Relaxed structures: P63/m PrBr3(10-10) on F-43m GaAs(111)B

3 cells of PrBr3(10-10) on 8 of GaAs(111)B, with [1-210] along [10-1]; the film is strained by +3.9% and +0.7% in the plane and −2.8% along its normal. The learned potential PET-MAD placed the film on the substrate, for up to three pairs of terminations. DFT then relaxed up to 6 Å on each side of the interface, with the rest of the substrate held and the rest of the film rigid, and the same atoms of each slab alone.

The interface (56 As, 54 Br, 56 Ga and 18 Pr atoms), relaxed in r2SCAN+rVV10:
184
Lattice="7.9899 0 0 0 13.8389 0 0 0 56" pbc="T T F"
Ga 3.992 2.481 7.24
Ga 2.153 5.671 7.236
Ga 5.836 5.673 7.241
Ga 7.987 9.4 7.24
Ga 1.841 12.592 7.241
Ga 6.148 12.59 7.236
As 7.987 0.291 7.324
As 1.741 3.31 7.321
As 6.244 3.308 7.323
As 3.992 7.21 7.324
As 2.249 10.227 7.323
As 5.736 10.229 7.321
As 0 6.915 7.384
As 3.995 13.834 7.384
Ga 0.002 0.004 9.805
Ga 1.993 3.455 9.803
Ga 5.999 3.454 9.805
Ga 3.997 6.924 9.805
Ga 2.004 10.374 9.805
Ga 5.988 10.374 9.803
Ga 3.998 -0.001 9.88
Ga 0.003 6.918 9.88
As 1.993 1.155 10.67
As 6.001 1.155 10.671
As 0.002 4.604 10.67
As 3.996 4.611 10.66
As 2.006 8.074 10.671
As 5.988 8.075 10.67
As 0.001 11.53 10.66
As 3.997 11.524 10.67
Ga 1.998 1.153 13.107
Ga 5.992 1.153 13.107
Ga 0 4.613 13.107
Ga 3.995 4.613 13.107
Ga 1.998 8.073 13.107
Ga 5.992 8.073 13.107
Ga 0 11.532 13.107
Ga 3.995 11.532 13.107
As 0 2.307 13.922
As 3.995 2.307 13.922
As 1.998 5.766 13.922
As 5.992 5.766 13.922
As 0 9.226 13.922
As 3.995 9.226 13.922
As 1.998 12.686 13.922
As 5.992 12.686 13.922
Ga 0 2.307 16.369
Ga 3.995 2.307 16.369
Ga 1.998 5.766 16.369
Ga 5.992 5.766 16.369
Ga 0 9.226 16.369
Ga 3.995 9.226 16.369
Ga 1.998 12.686 16.369
Ga 5.992 12.686 16.369
As 0 0 17.184
As 3.995 0 17.184
As 1.998 3.46 17.184
As 5.992 3.46 17.184
As 0 6.919 17.184
As 3.995 6.919 17.184
As 1.998 10.379 17.184
As 5.992 10.379 17.184
Ga 0 0 19.63
Ga 3.995 0 19.63
Ga 1.998 3.46 19.63
Ga 5.992 3.46 19.63
Ga 0 6.919 19.63
Ga 3.995 6.919 19.63
Ga 1.998 10.379 19.63
Ga 5.992 10.379 19.63
As 1.998 1.153 20.446
As 5.992 1.153 20.446
As 0 4.613 20.446
As 3.995 4.613 20.446
As 1.998 8.073 20.446
As 5.992 8.073 20.446
As 0 11.532 20.446
As 3.995 11.532 20.446
Ga 1.998 1.153 22.892
Ga 5.992 1.153 22.892
Ga 0 4.613 22.892
Ga 3.995 4.613 22.892
Ga 1.998 8.073 22.892
Ga 5.992 8.073 22.892
Ga 0 11.532 22.892
Ga 3.995 11.532 22.892
As 0.001 2.31 23.443
As 0.01 9.214 23.62
As 5.987 5.765 23.741
As 3.987 9.209 23.703
As 3.991 2.318 23.788
As 2.001 5.77 23.784
As 1.99 12.696 23.774
As 6.003 12.703 23.755
Ga 0.004 2.268 25.753
Ga 0.126 9.19 26.031
Ga 3.862 9.336 26.2
Ga 3.986 2.143 26.305
Ga 1.768 5.765 26.344
Ga 6.154 5.768 26.254
Ga 2.099 12.633 26.294
Ga 5.916 12.844 26.257
As 3.959 6.871 26.65
As 6.066 10.404 26.697
As 0.032 0.125 27.007
As 1.862 3.368 26.996
As 6.099 3.377 26.952
As 1.899 10.364 27.204
As 7.919 7.066 27.266
As 3.987 13.797 27.337
Ga 7.949 2.302 28.333
Ga 6.268 9.376 28.858
Br 3.991 6.673 29.681
Br 4.005 2.33 29.899
Br 4.015 11.273 29.853
Br 7.249 2.195 31.045
Br 7.215 11.478 31.122
Br 7.141 6.675 31.234
Pr 4.965 13.673 31.346
Pr 4.995 4.494 31.594
Pr 5.025 9.056 31.596
Br 1.912 9.037 31.747
Br 1.959 13.715 31.687
Br 1.927 4.486 31.779
Br 4.235 2.122 33.43
Br 4.171 6.746 33.45
Br 4.205 11.456 33.411
Pr 1.089 11.399 33.61
Pr 1.132 2.152 33.656
Pr 1.042 6.767 33.651
Br 7.001 13.746 33.786
Br 6.971 4.387 33.911
Br 6.977 9.114 33.9
Br 2.297 4.462 35.313
Br 2.297 9.075 35.313
Br 2.297 13.688 35.313
Br 7.796 2.173 36.475
Br 7.796 6.786 36.475
Br 7.796 11.399 36.475
Br 3.155 2.156 37.884
Br 3.155 6.769 37.884
Br 3.155 11.382 37.884
Pr 1.054 4.468 38.142
Pr 1.054 9.081 38.142
Pr 1.054 13.694 38.142
Br 5.905 4.472 38.445
Br 5.905 9.085 38.445
Br 5.905 13.698 38.445
Br 0.193 2.161 40.025
Br 0.193 6.774 40.025
Br 0.193 11.387 40.025
Pr 5.044 2.164 40.329
Pr 5.044 6.777 40.329
Pr 5.044 11.39 40.329
Br 2.94 4.48 40.587
Br 2.94 9.093 40.587
Br 2.94 13.706 40.587
Br 6.292 4.462 41.995
Br 6.292 9.075 41.995
Br 6.292 13.688 41.995
Br 3.801 2.173 43.157
Br 3.801 6.786 43.157
Br 3.801 11.399 43.157
Br 7.113 2.161 44.611
Br 7.113 6.774 44.611
Br 7.113 11.387 44.611
Pr 5.02 4.472 44.855
Pr 5.02 9.085 44.855
Pr 5.02 13.698 44.855
Br 1.892 4.472 45.104
Br 1.892 9.085 45.104
Br 1.892 13.698 45.104
Br 4.142 2.167 46.765
Br 4.142 6.78 46.765
Br 4.142 11.393 46.765
Pr 1.073 2.168 47.037
Pr 1.073 6.781 47.037
Pr 1.073 11.394 47.037
Br 6.881 4.471 47.353
Br 6.881 9.084 47.353
Br 6.881 13.697 47.353
Br 1.991 4.471 48.801
Br 1.991 9.084 48.801
Br 1.991 13.697 48.801

The strained slab of P63/m PrBr3(10-10) alone (54 Br and 18 Pr atoms), relaxed in r2SCAN+rVV10:
72
Lattice="7.9899 0 0 0 13.8389 0 0 0 33.6" pbc="T T F"
Br 4.152 2.17 7.292
Br 4.151 6.782 7.293
Br 4.151 11.395 7.292
Br 7.23 2.17 8.726
Br 7.229 6.782 8.725
Br 7.229 11.396 8.726
Pr 5.047 4.476 9.065
Pr 5.047 9.089 9.065
Pr 5.048 13.702 9.065
Br 1.993 4.475 9.292
Br 1.993 9.088 9.292
Br 1.994 13.701 9.292
Br 4.229 2.168 10.974
Br 4.228 6.782 10.974
Br 4.229 11.395 10.974
Pr 1.101 2.168 11.192
Pr 1.101 6.781 11.192
Pr 1.101 11.394 11.192
Br 7 4.477 11.435
Br 7 9.09 11.435
Br 7 13.703 11.435
Br 2.317 4.47 12.881
Br 2.317 9.083 12.881
Br 2.317 13.696 12.881
Br 7.815 2.181 14.043
Br 7.815 6.794 14.043
Br 7.815 11.407 14.043
Br 3.175 2.164 15.452
Br 3.175 6.777 15.452
Br 3.175 11.39 15.452
Pr 1.073 4.476 15.709
Pr 1.073 9.089 15.709
Pr 1.073 13.702 15.709
Br 5.924 4.48 16.012
Br 5.924 9.093 16.012
Br 5.924 13.706 16.012
Br 0.213 2.169 17.593
Br 0.213 6.782 17.593
Br 0.213 11.395 17.593
Pr 5.064 2.172 17.897
Pr 5.064 6.785 17.897
Pr 5.064 11.398 17.897
Br 2.96 4.489 18.155
Br 2.96 9.101 18.155
Br 2.96 13.714 18.155
Br 6.312 4.47 19.563
Br 6.312 9.083 19.563
Br 6.312 13.696 19.563
Br 3.82 2.181 20.725
Br 3.82 6.794 20.725
Br 3.82 11.407 20.725
Br 7.132 2.17 22.178
Br 7.132 6.782 22.178
Br 7.132 11.395 22.178
Pr 5.04 4.48 22.423
Pr 5.04 9.093 22.423
Pr 5.04 13.706 22.423
Br 1.912 4.48 22.672
Br 1.912 9.093 22.672
Br 1.912 13.706 22.672
Br 4.161 2.175 24.333
Br 4.161 6.788 24.333
Br 4.161 11.401 24.333
Pr 1.093 2.177 24.605
Pr 1.093 6.79 24.605
Pr 1.093 11.402 24.605
Br 6.9 4.479 24.92
Br 6.9 9.092 24.92
Br 6.9 13.705 24.92
Br 2.01 4.479 26.369
Br 2.01 9.092 26.369
Br 2.01 13.705 26.369

The interface (56 As, 54 Br, 56 Ga and 18 Pr atoms), relaxed in r2SCAN+rVV10:
184
Lattice="7.9899 0 0 0 13.8389 0 0 0 57.6" pbc="T T F"
As 5.987 5.761 6.831
As 1.992 12.681 6.831
Ga 5.987 3.704 8.389
Ga 4.208 6.794 8.397
Ga 7.767 6.79 8.399
Ga 1.992 10.624 8.389
Ga 0.213 13.713 8.397
Ga 3.772 13.71 8.399
As 5.984 1.148 8.918
As 1.989 8.068 8.918
Ga 1.994 3.463 9.272
Ga 5.989 10.382 9.272
As 1.994 1.129 9.537
As 4.017 4.624 9.54
As 7.96 4.619 9.537
As 5.988 8.049 9.537
As 0.022 11.543 9.54
As 3.965 11.538 9.537
Ga 5.992 1.155 11.635
Ga 1.997 8.075 11.635
Ga 1.997 1.166 11.959
Ga 0.011 4.606 11.959
Ga 3.985 4.607 11.962
Ga 5.992 8.085 11.959
Ga 4.006 11.526 11.959
Ga 7.98 11.526 11.962
As 0 2.307 12.693
As 3.995 2.307 12.693
As 1.998 5.766 12.693
As 5.992 5.766 12.693
As 0 9.226 12.693
As 3.995 9.226 12.693
As 1.998 12.686 12.693
As 5.992 12.686 12.693
Ga 0 2.307 15.139
Ga 3.995 2.307 15.139
Ga 1.998 5.766 15.139
Ga 5.992 5.766 15.139
Ga 0 9.226 15.139
Ga 3.995 9.226 15.139
Ga 1.998 12.686 15.139
Ga 5.992 12.686 15.139
As 0 0 15.955
As 3.995 0 15.955
As 1.998 3.46 15.955
As 5.992 3.46 15.955
As 0 6.919 15.955
As 3.995 6.919 15.955
As 1.998 10.379 15.955
As 5.992 10.379 15.955
Ga 0 0 18.401
Ga 3.995 0 18.401
Ga 1.998 3.46 18.401
Ga 5.992 3.46 18.401
Ga 0 6.919 18.401
Ga 3.995 6.919 18.401
Ga 1.998 10.379 18.401
Ga 5.992 10.379 18.401
As 1.998 1.153 19.217
As 5.992 1.153 19.217
As 0 4.613 19.217
As 3.995 4.613 19.217
As 1.998 8.073 19.217
As 5.992 8.073 19.217
As 0 11.532 19.217
As 3.995 11.532 19.217
Ga 1.998 1.153 21.663
Ga 5.992 1.153 21.663
Ga 0 4.613 21.663
Ga 3.995 4.613 21.663
Ga 1.998 8.073 21.663
Ga 5.992 8.073 21.663
Ga 0 11.532 21.663
Ga 3.995 11.532 21.663
As 0 2.307 22.478
As 3.995 2.307 22.478
As 1.998 5.766 22.478
As 5.992 5.766 22.478
As 0 9.226 22.478
As 3.995 9.226 22.478
As 1.998 12.686 22.478
As 5.992 12.686 22.478
Ga 0.002 2.288 24.919
Ga 2.011 5.785 24.931
Ga 5.968 5.776 24.93
Ga 3.995 9.21 24.921
Ga 7.988 9.233 24.949
Ga 1.984 12.7 24.917
Ga 5.998 12.702 24.916
Ga 3.991 2.311 24.952
As 3.993 6.929 25.721
As 2.033 10.406 25.745
As 5.956 10.409 25.746
As 7.986 13.835 25.682
As 1.959 3.484 25.757
As 6.029 3.472 25.755
As 7.979 6.889 25.757
As 3.99 13.806 25.762
Ga 2.447 3.169 28.138
Ga 5.55 3.161 28.139
Ga 7.971 7.485 28.134
Ga 1.541 10.148 28.13
Ga 6.432 10.169 28.135
Ga 7.986 13.809 28.095
Ga 3.979 0.479 28.165
Ga 3.983 6.956 28.151
As 1.892 1.087 29.201
As 6.076 1.067 29.205
As 4.006 4.687 29.155
As 2.04 8.069 29.216
As 5.912 8.093 29.231
As 0.004 11.623 29.232
Br 4.027 11.512 31.547
Br 3.892 2.313 31.864
Br 3.88 6.851 31.865
Br 7.087 2.292 33.076
Br 7.08 6.872 33.074
Br 7.079 11.506 33.071
Pr 4.928 9.209 33.402
Pr 4.92 13.809 33.407
Pr 4.906 4.572 33.542
Br 1.853 9.223 33.639
Br 1.85 13.784 33.641
Br 1.831 4.58 33.704
Br 4.091 11.502 35.296
Br 4.1 2.243 35.414
Br 4.098 6.921 35.401
Pr 0.966 6.898 35.548
Pr 0.956 11.501 35.539
Pr 0.965 2.265 35.551
Br 6.863 4.584 35.841
Br 6.86 9.202 35.779
Br 6.86 13.806 35.782
Br 2.17 4.577 37.228
Br 2.17 9.19 37.228
Br 2.17 13.803 37.228
Br 7.669 2.288 38.39
Br 7.669 6.901 38.39
Br 7.669 11.514 38.39
Br 3.028 2.271 39.799
Br 3.028 6.884 39.799
Br 3.028 11.497 39.799
Pr 0.927 4.583 40.056
Pr 0.927 9.196 40.056
Pr 0.927 13.809 40.056
Br 5.777 4.587 40.359
Br 5.777 9.2 40.359
Br 5.777 13.813 40.359
Br 0.066 2.276 41.94
Br 0.066 6.889 41.94
Br 0.066 11.502 41.94
Pr 4.917 2.279 42.244
Pr 4.917 6.892 42.244
Pr 4.917 11.505 42.244
Br 2.813 4.596 42.502
Br 2.813 9.208 42.502
Br 2.813 13.821 42.502
Br 6.165 4.577 43.91
Br 6.165 9.19 43.91
Br 6.165 13.803 43.91
Br 3.674 2.288 45.072
Br 3.674 6.901 45.072
Br 3.674 11.514 45.072
Br 6.986 2.276 46.525
Br 6.986 6.889 46.525
Br 6.986 11.502 46.525
Pr 4.893 4.587 46.77
Pr 4.893 9.2 46.77
Pr 4.893 13.813 46.77
Br 1.765 4.587 47.018
Br 1.765 9.2 47.018
Br 1.765 13.813 47.018
Br 4.014 2.282 48.68
Br 4.014 6.895 48.68
Br 4.014 11.508 48.68
Pr 0.946 2.284 48.952
Pr 0.946 6.896 48.952
Pr 0.946 11.509 48.952
Br 6.754 4.586 49.267
Br 6.754 9.199 49.267
Br 6.754 13.812 49.267
Br 1.863 4.586 50.716
Br 1.863 9.199 50.716
Br 1.863 13.812 50.716
